Relaxed crystal structures

WSe2 (C2/m), relaxed in r2SCAN+rVV10:
{"group": "C2/m", "cell": {"a": 14.017, "b": 3.302, "c": 5.911, "beta": 110.59}, "sites": [["W", "4i", 0.2567, 0, 0.1947], ["Se", "4i", 0.8929, 0, 0.2025], ["Se", "4i", 0.3555, 0, 0.6661]]}

PoSe2 (P-3m1), relaxed in r2SCAN+rVV10:
{"group": "P-3m1", "cell": {"a": 4.054, "c": 6.161}, "sites": [["Po", "1a", 0, 0, 0], ["Se", "2d", "1/3", "2/3", 0.2739]]}

PoSe2 (R-3m), relaxed in r2SCAN+rVV10:
{"group": "R-3m", "cell": {"a": 4.048, "c": 18.911}, "sites": [["Po", "3a", 0, 0, 0], ["Se", "6c", 0, 0, 0.2441]]}

BiSe2 (C2/m), relaxed in r2SCAN+rVV10:
{"group": "C2/m", "cell": {"a": 7.283, "b": 4.21, "c": 11.489, "beta": 98.74}, "sites": [["Bi", "4i", 0.4886, 0, 0.246], ["Se", "4i", 0.8334, 0, 0.3835], ["Se", "4i", 0.1108, 0, 0.0877]]}

BiSe2 (C2/m), relaxed in r2SCAN+rVV10:
{"group": "C2/m", "cell": {"a": 10.945, "b": 4.174, "c": 9.037, "beta": 125.7}, "sites": [["Bi", "4i", 0.2168, 0, 0.1749], ["Se", "4i", 0.4332, 0, 0.1206], ["Se", "4i", 0.1245, 0, 0.5427]]}

PoSe2 (Pnnm), relaxed in r2SCAN+rVV10:
{"group": "Pnnm", "cell": {"a": 6.563, "b": 6.649, "c": 4.114}, "sites": [["Po", "2a", 0, 0, 0], ["Se", "4g", 0.227, 0.3759, 0]]}
